Relaxed structures from a DFT study of a Si dangling bond (backed by two Ge and one Si) near the interface of HfO2/SiO2 on Si0.75Ge0.25(001) strained to Si

They can include metastable forms and reference structures, such as a clean host or a free molecule. Learned potentials proposed many of the starting structures, and made any amorphous part.

A reaction's end (Ge22H6Hf33O130Si100), relaxed in r2SCAN:
291
Lattice="10.8885 0 0 0 10.8885 0 1.0626 -0.3853 38.1647" pbc="T T T"
O 2.818 2.766 0.086
O 8.273 8.156 0.142
Si 4.033 3.852 0.234
Si 9.466 9.261 0.213
Si 1.576 1.741 0.331
Si 2.005 7.076 0.296
Si 4.071 9.407 0.307
Si 7.188 6.979 0.404
Si 7.456 1.755 0.517
Si 9.074 3.51 0.516
Si 0.238 8.132 1.513
Ge 2.803 0.056 1.561
Si 5.641 2.751 1.628
Si 3.052 5.501 1.639
Ge 5.572 8.169 1.646
Si 8.494 0.024 1.658
Ge 8.261 5.366 1.743
Ge 10.927 2.738 1.766
Si 4.263 1.367 2.963
Ge 1.532 4.203 2.995
Si 9.786 6.772 2.963
Si 1.496 9.517 2.987
Ge 7.002 9.592 2.992
Si 4.311 6.796 3.12
Si 9.743 1.282 3.186
Si 6.882 4.074 3.151
Si 5.592 0.029 4.386
Ge 2.902 2.732 4.37
Si 8.323 2.703 4.438
Si 0.18 5.495 4.44
Ge 8.385 8.139 4.361
Si 2.89 8.192 4.38
Si 5.623 5.462 4.527
Si 0.234 10.835 4.485
Si 1.564 1.36 5.817
Si 6.955 1.356 5.765
Si 4.232 4.096 5.798
Si 9.713 4.085 5.788
Si 1.544 6.843 5.763
Si 7.02 6.816 5.835
Si 4.265 9.537 5.78
Si 9.72 9.505 5.786
Ge 8.335 -0.009 7.147
Si 2.946 0.034 7.175
Ge 5.59 2.708 7.154
Si 11.075 2.724 7.171
Ge 2.883 5.474 7.173
Si 8.39 5.461 7.182
Ge 11.05 8.137 7.181
Si 5.638 8.184 7.175
Si 9.715 1.36 8.536
Si 4.273 1.362 8.596
Si 1.521 4.096 8.56
Ge 6.979 4.109 8.55
Si 4.296 6.811 8.555
Si 9.704 6.789 8.609
Si 6.988 9.526 8.572
Ge 1.55 9.558 8.551
Si 5.671 0.02 9.943
Si 11.018 -0.007 9.92
Si 2.929 2.785 9.911
Ge 8.338 2.69 9.959
Si 11.075 5.439 9.961
Si 5.613 5.46 9.954
Ge 2.944 8.167 9.965
Si 8.342 8.175 9.953
Si 1.534 1.387 11.142
Si 9.682 4.103 11.295
Si 1.543 6.798 11.337
Si 6.966 6.82 11.299
Si 4.354 9.553 11.299
Si 6.983 1.334 11.407
Si 4.291 4.105 11.367
Si 9.677 9.535 11.362
Ge 2.939 0.098 12.519
Ge 11.039 2.65 12.556
Si 2.959 5.525 12.713
Ge 8.315 5.466 12.704
Si 11.079 8.173 12.692
Si 8.319 -0.033 12.809
Si 5.643 2.722 12.772
Ge 5.664 8.182 12.759
Ge 1.546 4.062 13.896
Si 1.628 9.587 13.888
Si 4.27 1.321 14.087
Si 9.752 1.309 14.078
Si 9.727 6.84 14.087
Si 6.966 4.092 14.173
Si 4.219 6.901 14.197
Ge 7.017 9.514 14.361
Si 2.626 2.494 15.242
Si 10.903 5.203 15.243
Si 0.53 0.168 15.314
Si 8.696 2.96 15.331
Si 3.241 8.759 15.365
Si 5.037 10.408 15.413
Si 5.823 5.749 15.459
Si 8.238 7.823 15.636
O 1.553 1.369 15.757
O 9.801 4.093 15.811
O 7.048 6.74 15.899
H 0.785 5.814 16.347
O 3.061 3.296 16.585
O 8.163 2.185 16.67
O 11.173 10.237 16.721
H 5.273 -0.048 16.821
O 2.458 8.637 16.835
O 5.1 5.401 16.88
O 8.887 8.064 17.132
Si 1.261 9.353 17.692
Si 2.589 3.37 18.13
O 6.469 3.547 18.058
Si 7.852 2.71 18.168
O 1.063 3.963 18.238
O 10.023 5.897 18.168
Si 5.306 4.647 18.285
Si 9.775 7.486 18.369
O 11.207 8.239 18.392
O 2.682 1.89 18.748
O 9.222 3.454 18.662
O 3.82 4.21 18.805
Si 10.498 4.478 18.814
O 1.95 10.254 18.847
O 7.442 1.492 19.125
O 5.942 5.576 19.453
Si 2.061 0.747 19.689
O 8.993 7.728 19.799
O 0.562 1.274 20.053
O 6.665 10.064 20.143
Si 7.529 0.54 20.413
O 10.728 4.726 20.384
O 9.124 0.252 20.6
O 2.924 0.561 21.038
Si 6.388 5.185 20.964
Si 10.386 1.028 21.218
O 7.833 4.527 21.233
Si 9.196 7.986 21.391
Hf 6 8.793 21.474
O 5.287 4.15 21.595
O 6.387 6.656 21.671
O 10.369 8.947 21.743
O 7.073 1.208 21.804
O 3.254 5.75 21.822
Hf 9.716 4.457 21.991
O 4.149 8.223 22.041
O 10.028 2.411 22.062
O 9.324 6.575 22.244
O 7.858 8.568 22.221
O 2.855 3.133 22.324
Si 3.891 4.357 22.349
O 1.55 7.688 22.31
O 11.04 0.273 22.498
Si 3.014 7.177 22.529
O 5.39 10.273 22.734
Hf 3.15 1.025 22.947
O 11.294 4.808 23.304
Hf 0.694 9.227 23.283
O 2.584 9.947 23.45
Hf 7.584 6.631 23.495
Hf 6.579 0.844 23.692
O 4.905 1.953 23.741
O 1.592 1.805 23.891
O 3.842 4.593 24.007
O 6.472 5.001 23.976
Hf 10.436 1.532 24.119
O 8.862 4.858 24.111
O 8.41 1.974 24.164
O 3.348 7.2 24.204
O 5.881 7.61 24.199
Hf 1.847 3.82 24.329
Hf 4.439 9.187 24.284
O 11.464 7.821 24.818
Hf 10.433 6.025 24.892
O 8.734 7.447 24.947
O 10.638 10.593 24.893
O 6.224 10.141 25.047
Hf 5.041 5.916 25.14
O 3.719 0.33 25.212
Hf 7.505 3.6 25.169
O 11.002 3.067 25.416
O 1.383 5.473 25.624
O 6.583 1.664 25.703
Hf 4.544 2.193 25.877
O 2.719 3.004 26.056
O 5.59 4.004 26.087
Hf 2.158 7.31 26.166
O 3.718 8.765 26.187
O 6.705 6.263 26.478
O 3.763 6.017 26.664
O 8.607 9.762 26.681
O 9.795 5.989 26.767
Hf 6.823 -0.25 26.911
Hf 8.304 7.578 26.94
Hf 10.525 10.413 26.947
O 1.458 0.769 27.004
O 1.283 9.113 27.024
O 8 3.75 27.06
Hf 3.022 10.468 27.058
O 9.928 1.446 27.186
Hf 0.943 2.709 27.313
O 4.694 0.883 27.507
O 6.495 8.808 27.704
Hf 6.515 4.908 28.048
O 1.948 6.897 28.227
O 9.977 7.937 28.18
O 7.271 1.127 28.345
O 10.394 3.907 28.358
Hf 8.881 2.488 28.531
O 2.246 3.785 28.475
O 4.91 3.663 28.611
Hf 3.384 5.466 28.647
O 8.028 6.164 28.705
Hf 9.961 5.848 28.911
O 5.231 6.382 29
O 2.772 9.717 29.019
O 10.624 10.328 29.03
Hf 0.838 8.505 29.134
Hf 5.604 1.875 29.36
O 0.929 1.862 29.502
Hf 5.774 8.322 29.535
O 7.305 3.462 29.558
O 5.417 10.479 29.811
O 3.734 1.502 30.048
O 11.077 6.93 30.272
O 9.282 1.874 30.426
Hf 2.362 2.964 30.355
O 2.91 5.11 30.534
O 7.393 8.204 30.511
Hf 10.905 0.484 30.74
Hf 3.612 10.359 30.668
O 9.547 4.66 30.895
O 4.405 8.461 31.026
O 0.924 9.355 31.042
O 5.857 2.498 31.394
Hf 7.938 3.232 31.548
O 1.954 0.851 31.752
O 1.061 3.682 31.81
Si 10.583 4.497 32.116
Si 7.722 8.399 32.08
O 3.509 3.375 32.22
O 7.086 4.92 32.219
O 9.179 7.829 32.348
Hf 11.173 7.865 32.299
O 9.887 0.095 32.431
O 2.399 7.212 32.426
O 7.473 9.945 32.456
Hf 2.521 5.181 32.609
Si 4.838 2.597 32.669
O 7.809 1.698 32.786
O 11.243 5.806 32.784
O 3.226 9.832 32.841
O 6.508 7.586 32.894
O 4.266 1.114 33.042
Si 8.413 0.239 33.076
Si 2.756 0.467 33.14
O 4.738 5.936 33.068
Hf 4.082 7.948 33.09
O 9.758 3.578 33.212
Si 6.385 5.931 33.229
O 5.439 3.317 34.006
O 11.171 8.763 34.071
O 1.925 0.766 34.456
O 2.492 5.189 34.571
O 7.198 5.837 34.643
O 8.262 0.047 34.698
Si 9.977 3.416 34.875
O 3.487 7.612 34.961
O 11.51 2.876 35.206
O 8.787 2.484 35.411
O 9.64 4.896 35.42
O 9.285 7.449 35.395
O 3.484 2.525 35.481
Si 5.11 2.784 35.53
Si 10.77 8.148 35.5
Si 1.952 1.945 35.581
Si 8.496 6.049 35.609
Si 2.498 6.457 35.571
Si 7.8 1.219 35.711
O 6.189 1.551 35.656
O 11.876 7.005 35.789
O 5.438 3.767 36.793
O 10.822 9.183 36.781
O 1.847 1.25 37.041
O 2.869 5.891 37.051
O 7.869 5.978 37.105
O 8.105 0.745 37.216
H 10.588 3.472 37.325
H 5.797 9.605 37.276
H 11.261 5.799 37.428
O 4.022 7.928 37.982
H 11.109 5.618 38.131

A reaction's end (Ge22H6Hf33O130Si100), relaxed in r2SCAN:
291
Lattice="10.8885 0 0 0 10.8885 0 1.0626 -0.3853 38.1647" pbc="T T T"
O 2.818 2.766 0.086
O 8.273 8.156 0.143
Si 4.032 3.852 0.233
Si 9.466 9.261 0.212
Si 1.575 1.742 0.331
Si 2.005 7.076 0.295
Si 4.071 9.407 0.307
Si 7.188 6.979 0.404
Si 7.456 1.756 0.516
Si 9.074 3.511 0.516
Si 0.237 8.132 1.512
Ge 2.803 0.057 1.561
Si 5.641 2.751 1.628
Si 3.052 5.502 1.639
Ge 5.572 8.169 1.646
Si 8.494 0.025 1.657
Ge 8.261 5.366 1.743
Ge 10.927 2.739 1.766
Si 4.263 1.367 2.962
Ge 1.532 4.203 2.994
Si 9.786 6.771 2.963
Si 1.496 9.517 2.986
Ge 7.003 9.593 2.991
Si 4.311 6.797 3.12
Si 9.743 1.282 3.186
Si 6.881 4.073 3.151
Si 5.593 0.029 4.385
Ge 2.902 2.733 4.37
Si 8.323 2.703 4.438
Si 0.18 5.496 4.44
Ge 8.385 8.14 4.361
Si 2.89 8.192 4.38
Si 5.623 5.462 4.527
Si 0.234 10.835 4.485
Si 1.564 1.36 5.816
Si 6.955 1.357 5.764
Si 4.232 4.097 5.798
Si 9.714 4.086 5.788
Si 1.544 6.843 5.763
Si 7.021 6.816 5.834
Si 4.265 9.538 5.78
Si 9.72 9.506 5.786
Ge 8.335 -0.008 7.146
Si 2.946 0.034 7.175
Ge 5.59 2.708 7.153
Si 11.075 2.724 7.171
Ge 2.883 5.474 7.173
Si 8.39 5.461 7.181
Ge 11.05 8.137 7.181
Si 5.638 8.184 7.175
Si 9.715 1.36 8.535
Ge 6.979 4.109 8.55
Si 4.273 1.362 8.596
Si 1.522 4.096 8.559
Si 4.296 6.811 8.555
Si 9.704 6.789 8.609
Si 6.988 9.526 8.572
Ge 1.55 9.558 8.551
Si 5.671 0.02 9.943
Si 11.018 -0.007 9.919
Si 2.929 2.785 9.91
Ge 8.338 2.69 9.959
Si 11.075 5.439 9.961
Si 5.613 5.46 9.953
Ge 2.944 8.167 9.965
Si 8.342 8.175 9.953
Si 1.534 1.387 11.142
Si 9.682 4.103 11.295
Si 1.543 6.798 11.336
Si 6.966 6.82 11.298
Si 4.354 9.553 11.298
Si 6.983 1.334 11.407
Si 4.291 4.105 11.367
Si 9.677 9.535 11.362
Ge 2.939 0.098 12.519
Ge 11.039 2.65 12.556
Si 2.959 5.525 12.713
Ge 8.315 5.466 12.704
Si 11.079 8.173 12.691
Si 8.319 -0.033 12.809
Si 5.643 2.722 12.772
Ge 5.664 8.182 12.759
Ge 1.546 4.062 13.895
Si 1.628 9.587 13.888
Si 4.27 1.321 14.086
Si 9.752 1.309 14.077
Si 9.727 6.839 14.087
Si 6.966 4.092 14.172
Si 4.219 6.901 14.196
Ge 7.017 9.514 14.361
Si 2.626 2.494 15.241
Si 10.903 5.203 15.242
Si 0.53 0.168 15.313
Si 8.696 2.96 15.331
Si 3.241 8.759 15.364
Si 5.037 10.407 15.412
Si 5.823 5.749 15.458
Si 8.238 7.823 15.636
O 1.553 1.368 15.756
O 9.801 4.093 15.811
O 7.048 6.74 15.899
H 0.785 5.814 16.346
O 3.06 3.297 16.584
O 8.163 2.184 16.669
O 11.173 10.237 16.721
H 5.273 -0.048 16.82
O 2.458 8.637 16.835
O 5.099 5.402 16.879
O 8.887 8.064 17.131
Si 1.261 9.353 17.691
Si 2.589 3.37 18.129
O 6.47 3.549 18.056
Si 7.852 2.71 18.168
O 1.063 3.963 18.238
O 10.023 5.897 18.167
Si 5.306 4.648 18.285
Si 9.775 7.486 18.369
O 11.207 8.239 18.392
O 2.682 1.889 18.747
O 9.222 3.454 18.662
O 3.82 4.209 18.804
Si 10.498 4.478 18.813
O 1.95 10.254 18.847
O 7.44 1.494 19.125
O 5.941 5.576 19.453
Si 2.061 0.748 19.688
O 8.993 7.728 19.798
O 0.562 1.274 20.052
O 6.665 10.064 20.142
Si 7.528 0.541 20.413
O 10.728 4.726 20.384
O 9.124 0.253 20.598
O 2.924 0.562 21.038
Si 6.388 5.185 20.963
Si 10.385 1.028 21.216
O 7.832 4.528 21.232
Si 9.195 7.986 21.39
Hf 5.999 8.794 21.474
O 5.287 4.151 21.594
O 6.386 6.657 21.67
O 10.368 8.948 21.742
O 7.072 1.208 21.804
O 3.253 5.75 21.821
Hf 9.716 4.458 21.99
O 4.148 8.224 22.04
O 10.028 2.412 22.061
O 9.323 6.575 22.244
O 7.857 8.568 22.22
O 2.854 3.134 22.324
Si 3.89 4.358 22.349
O 1.549 7.689 22.309
O 11.039 0.274 22.497
Si 3.013 7.178 22.528
O 5.389 10.273 22.734
Hf 3.149 1.026 22.946
O 11.293 4.808 23.303
Hf 0.693 9.227 23.282
O 2.584 9.947 23.449
Hf 7.583 6.632 23.495
Hf 6.579 0.844 23.692
O 4.904 1.954 23.74
O 1.591 1.806 23.89
O 3.841 4.593 24.007
O 6.471 5.002 23.975
Hf 10.435 1.533 24.118
O 8.861 4.858 24.111
O 8.409 1.975 24.164
O 3.347 7.2 24.203
O 5.88 7.61 24.198
Hf 1.847 3.821 24.329
Hf 4.439 9.187 24.283
O 11.463 7.821 24.817
Hf 10.432 6.026 24.891
O 8.734 7.448 24.946
O 10.637 10.594 24.892
O 6.223 10.141 25.047
Hf 5.041 5.916 25.14
O 3.718 0.331 25.211
Hf 7.504 3.6 25.168
O 11.002 3.068 25.415
O 1.382 5.473 25.623
O 6.582 1.665 25.703
Hf 4.543 2.193 25.876
O 2.718 3.005 26.055
O 5.589 4.005 26.087
Hf 2.157 7.311 26.165
O 3.717 8.766 26.186
O 6.705 6.264 26.477
O 3.762 6.018 26.663
O 8.606 9.763 26.68
O 9.794 5.99 26.767
Hf 6.822 -0.249 26.91
Hf 8.303 7.579 26.94
Hf 10.524 10.414 26.946
O 1.457 0.77 27.004
O 1.282 9.113 27.023
O 7.999 3.75 27.06
Hf 3.022 10.469 27.057
O 9.927 1.447 27.186
Hf 0.943 2.71 27.313
O 4.693 0.884 27.506
O 6.495 8.809 27.704
Hf 6.514 4.909 28.047
O 1.947 6.898 28.226
O 9.976 7.938 28.179
O 7.27 1.128 28.345
O 10.393 3.908 28.357
Hf 8.88 2.489 28.53
O 2.245 3.786 28.474
O 4.909 3.663 28.61
Hf 3.383 5.467 28.647
O 8.027 6.165 28.705
Hf 9.96 5.848 28.91
O 5.23 6.383 28.999
O 2.771 9.717 29.018
O 10.623 10.328 29.03
Hf 0.837 8.506 29.133
Hf 5.604 1.876 29.359
O 0.929 1.863 29.501
Hf 5.773 8.322 29.535
O 7.304 3.463 29.557
O 5.416 10.48 29.811
O 3.734 1.503 30.048
O 11.076 6.931 30.272
O 9.282 1.875 30.426
Hf 2.361 2.965 30.354
O 2.909 5.111 30.533
O 7.392 8.205 30.511
Hf 10.905 0.485 30.739
Hf 3.61 10.36 30.667
O 9.547 4.661 30.894
O 4.403 8.461 31.025
O 0.924 9.356 31.041
O 5.857 2.498 31.394
Hf 7.938 3.233 31.548
O 1.954 0.851 31.752
O 1.061 3.683 31.809
Si 10.582 4.498 32.115
Si 7.722 8.399 32.08
O 3.508 3.377 32.219
O 7.086 4.921 32.219
O 9.178 7.829 32.348
Hf 11.172 7.866 32.298
O 9.886 0.095 32.43
O 2.399 7.213 32.426
O 7.472 9.946 32.456
Hf 2.521 5.182 32.608
Si 4.837 2.598 32.669
O 7.809 1.699 32.785
O 11.242 5.807 32.783
O 3.226 9.833 32.841
O 6.507 7.586 32.893
O 4.266 1.115 33.042
Si 8.413 0.239 33.075
Si 2.755 0.468 33.14
O 4.737 5.937 33.067
Hf 4.081 7.949 33.09
O 9.758 3.578 33.211
Si 6.384 5.932 33.229
O 5.438 3.318 34.005
O 11.169 8.766 34.07
O 1.925 0.767 34.456
O 2.492 5.19 34.57
O 7.197 5.838 34.642
O 8.262 0.048 34.698
Si 9.977 3.417 34.874
O 3.488 7.613 34.961
O 11.51 2.877 35.206
O 8.787 2.485 35.411
O 9.64 4.896 35.419
O 9.284 7.449 35.394
O 3.484 2.526 35.481
Si 5.11 2.784 35.53
Si 10.769 8.15 35.498
Si 1.952 1.945 35.581
Si 8.496 6.05 35.608
Si 2.498 6.458 35.57
Si 7.8 1.22 35.711
O 6.189 1.552 35.655
O 11.876 7.007 35.785
O 5.438 3.768 36.792
O 10.82 9.183 36.78
O 1.847 1.25 37.04
O 2.867 5.893 37.051
O 7.87 5.977 37.105
O 8.105 0.746 37.215
H 10.588 3.474 37.325
H 5.796 9.607 37.277
H 11.247 5.801 37.417
O 4.022 7.929 37.981
H 11.117 5.621 38.125

A reaction's end (Ge22H6Hf33O130Si100), relaxed in r2SCAN:
291
Lattice="10.8885 0 0 0 10.8885 0 1.0626 -0.3853 38.1647" pbc="T T T"
O 2.817 2.758 0.091
O 8.272 8.149 0.148
Si 4.032 3.845 0.238
Si 9.465 9.253 0.218
Si 1.574 1.735 0.336
Si 2.003 7.068 0.3
Si 4.069 9.399 0.312
Si 7.186 6.972 0.409
Si 7.456 1.749 0.521
Si 9.074 3.504 0.521
Si 0.236 8.125 1.518
Ge 2.802 0.049 1.566
Si 5.641 2.744 1.633
Si 3.051 5.494 1.644
Si 8.493 0.017 1.662
Ge 8.26 5.358 1.748
Ge 5.57 8.162 1.651
Ge 10.926 2.732 1.771
Si 4.262 1.359 2.967
Ge 1.532 4.196 3
Si 9.785 6.764 2.969
Si 1.495 9.51 2.992
Ge 7.002 9.585 2.996
Si 4.31 6.789 3.125
Si 9.742 1.275 3.191
Si 6.881 4.066 3.156
Si 5.592 0.021 4.39
Ge 2.901 2.725 4.375
Si 8.322 2.695 4.443
Si 0.179 5.488 4.445
Ge 8.385 8.132 4.365
Si 2.889 8.184 4.385
Si 5.622 5.454 4.532
Si 0.233 10.828 4.49
Si 6.954 1.349 5.769
Si 1.563 1.353 5.821
Si 4.231 4.089 5.803
Si 9.713 4.078 5.793
Si 1.544 6.835 5.768
Si 7.02 6.808 5.84
Si 4.264 9.53 5.785
Si 9.719 9.498 5.791
Si 2.945 0.027 7.18
Ge 8.334 -0.016 7.151
Ge 5.59 2.701 7.158
Si 11.074 2.717 7.176
Ge 2.882 5.467 7.178
Si 8.389 5.454 7.186
Ge 11.049 8.13 7.186
Si 5.637 8.177 7.18
Si 9.714 1.353 8.54
Si 4.272 1.354 8.601
Si 1.521 4.089 8.565
Ge 6.978 4.102 8.555
Si 4.295 6.803 8.56
Si 9.703 6.782 8.614
Si 6.988 9.518 8.577
Ge 1.55 9.55 8.556
Si 5.671 0.012 9.948
Si 11.017 -0.014 9.925
Si 2.928 2.778 9.915
Ge 8.338 2.683 9.964
Si 11.075 5.431 9.966
Si 5.613 5.452 9.958
Ge 2.943 8.16 9.97
Si 8.341 8.167 9.958
Si 1.534 1.379 11.147
Si 9.682 4.096 11.3
Si 1.543 6.791 11.342
Si 6.966 6.813 11.303
Si 4.353 9.546 11.303
Si 6.982 1.326 11.412
Si 4.29 4.097 11.372
Si 9.677 9.528 11.367
Ge 2.939 0.09 12.524
Ge 11.038 2.643 12.561
Si 2.958 5.517 12.718
Ge 8.314 5.458 12.709
Si 11.078 8.165 12.696
Si 8.318 -0.04 12.814
Si 5.642 2.715 12.777
Ge 5.663 8.175 12.764
Ge 1.546 4.055 13.9
Si 1.627 9.579 13.893
Si 4.269 1.313 14.092
Si 9.751 1.302 14.082
Si 9.726 6.832 14.092
Si 6.966 4.085 14.178
Si 4.219 6.893 14.202
Ge 7.017 9.507 14.366
Si 2.625 2.486 15.247
Si 10.902 5.196 15.248
Si 0.529 0.161 15.319
Si 8.695 2.952 15.336
Si 3.241 8.751 15.369
Si 5.036 10.4 15.417
Si 5.823 5.742 15.464
Si 8.237 7.816 15.641
O 1.552 1.361 15.762
O 9.8 4.086 15.816
O 7.048 6.732 15.904
H 0.784 5.807 16.352
O 3.06 3.289 16.59
O 8.162 2.177 16.675
O 11.172 10.23 16.726
H 5.273 -0.056 16.825
O 2.457 8.63 16.841
O 5.099 5.394 16.885
O 8.886 8.057 17.137
Si 1.26 9.345 17.697
Si 2.588 3.362 18.135
O 6.469 3.541 18.062
Si 7.851 2.703 18.173
O 1.062 3.955 18.243
O 10.022 5.889 18.172
Si 5.305 4.64 18.29
Si 9.775 7.479 18.374
O 11.206 8.231 18.397
O 9.221 3.447 18.667
O 2.681 1.882 18.752
O 3.819 4.202 18.809
Si 10.497 4.47 18.819
O 1.949 10.246 18.852
O 7.44 1.486 19.13
O 5.94 5.568 19.458
Si 2.06 0.74 19.694
O 8.992 7.721 19.804
O 0.56 1.267 20.058
O 6.663 10.057 20.148
Si 7.527 0.534 20.418
O 10.727 4.719 20.389
O 9.123 0.245 20.605
O 2.922 0.554 21.043
Si 6.386 5.178 20.969
Si 10.384 1.021 21.222
O 7.831 4.52 21.238
Si 9.195 7.978 21.396
Hf 5.998 8.786 21.479
O 5.285 4.144 21.599
O 6.385 6.649 21.676
O 10.367 8.94 21.748
O 7.071 1.201 21.809
O 3.252 5.743 21.827
Hf 9.715 4.45 21.995
O 4.147 8.217 22.045
O 10.027 2.404 22.067
O 9.322 6.568 22.249
O 7.856 8.561 22.226
O 2.853 3.127 22.329
O 1.548 7.682 22.315
Si 3.889 4.351 22.354
O 11.038 0.266 22.503
Si 3.012 7.17 22.533
O 5.388 10.266 22.74
Hf 3.148 1.018 22.952
O 11.292 4.801 23.309
Hf 0.692 9.22 23.288
Hf 7.582 6.624 23.5
O 2.583 9.94 23.454
Hf 6.577 0.837 23.698
O 4.903 1.946 23.746
O 1.59 1.798 23.896
O 3.84 4.586 24.012
O 6.47 4.994 23.98
Hf 10.434 1.525 24.124
O 8.86 4.851 24.116
O 8.408 1.968 24.169
O 3.346 7.193 24.209
O 5.879 7.603 24.204
Hf 1.846 3.814 24.334
Hf 4.437 9.18 24.289
O 11.462 7.814 24.823
Hf 10.431 6.018 24.897
O 10.636 10.586 24.898
O 8.733 7.44 24.952
Hf 5.039 5.909 25.145
O 6.222 10.134 25.052
O 3.717 0.323 25.217
Hf 7.503 3.593 25.174
O 11 3.061 25.421
O 1.381 5.466 25.628
O 6.581 1.658 25.708
Hf 4.542 2.186 25.882
O 2.717 2.997 26.061
O 5.588 3.998 26.092
Hf 2.156 7.304 26.171
O 3.716 8.759 26.192
O 6.704 6.256 26.483
O 3.761 6.01 26.669
O 8.604 9.756 26.686
O 9.793 5.982 26.772
Hf 6.82 -0.257 26.916
Hf 8.302 7.572 26.945
O 1.456 0.762 27.009
O 1.281 9.106 27.029
Hf 10.523 10.406 26.952
O 7.998 3.743 27.065
Hf 3.02 10.461 27.063
O 9.926 1.439 27.191
Hf 0.941 2.702 27.318
O 4.692 0.876 27.512
O 6.494 8.801 27.709
Hf 6.513 4.902 28.053
O 1.946 6.89 28.231
O 9.975 7.931 28.185
O 7.269 1.12 28.35
O 10.392 3.9 28.363
Hf 8.879 2.482 28.536
O 2.244 3.779 28.479
O 4.908 3.656 28.615
Hf 3.382 5.459 28.652
O 8.026 6.157 28.71
Hf 9.959 5.841 28.916
O 5.229 6.375 29.005
O 2.77 9.71 29.024
O 10.622 10.321 29.035
Hf 0.836 8.498 29.138
Hf 5.602 1.868 29.365
O 0.927 1.855 29.507
Hf 5.772 8.315 29.54
O 7.303 3.455 29.563
O 5.414 10.473 29.816
O 3.732 1.495 30.053
O 11.075 6.924 30.277
O 9.28 1.867 30.431
Hf 2.36 2.957 30.36
O 2.907 5.104 30.539
O 7.39 8.197 30.516
Hf 10.903 0.477 30.744
Hf 3.609 10.352 30.673
O 9.546 4.653 30.899
O 4.402 8.454 31.031
O 0.922 9.349 31.046
O 5.856 2.491 31.399
Hf 7.936 3.225 31.553
O 1.952 0.844 31.757
O 1.059 3.675 31.815
Si 10.581 4.491 32.121
Si 7.721 8.392 32.085
O 3.507 3.369 32.224
O 7.085 4.913 32.224
Hf 11.171 7.859 32.303
O 9.885 0.088 32.435
O 2.397 7.205 32.431
O 9.177 7.822 32.353
O 7.471 9.938 32.461
Hf 2.519 5.174 32.614
Si 4.836 2.59 32.674
O 7.808 1.691 32.791
O 11.241 5.8 32.789
O 3.223 9.825 32.846
O 6.506 7.579 32.899
O 4.264 1.107 33.046
Si 8.412 0.232 33.08
Si 2.753 0.461 33.145
O 4.736 5.929 33.072
Hf 4.08 7.941 33.096
O 9.757 3.571 33.217
Si 6.383 5.924 33.234
O 5.437 3.31 34.011
O 11.168 8.759 34.075
O 1.923 0.759 34.461
O 2.492 5.181 34.575
O 7.195 5.83 34.648
O 8.26 0.04 34.703
Si 9.975 3.409 34.879
O 3.486 7.604 34.967
O 11.508 2.869 35.211
O 8.785 2.477 35.416
O 9.638 4.889 35.424
O 9.282 7.442 35.399
O 3.482 2.518 35.486
Si 5.108 2.777 35.535
Si 10.768 8.142 35.503
Si 1.951 1.938 35.586
Si 8.494 6.042 35.613
Si 2.497 6.45 35.575
Si 7.799 1.212 35.716
O 6.188 1.544 35.66
O 11.874 6.998 35.788
O 5.437 3.76 36.797
O 10.82 9.174 36.786
O 1.845 1.243 37.046
O 2.864 5.885 37.056
O 7.869 5.97 37.11
O 8.104 0.738 37.221
H 10.589 3.469 37.331
H 5.795 9.598 37.281
H 11.242 5.793 37.422
O 4.02 7.921 37.986
H 11.114 5.622 38.133
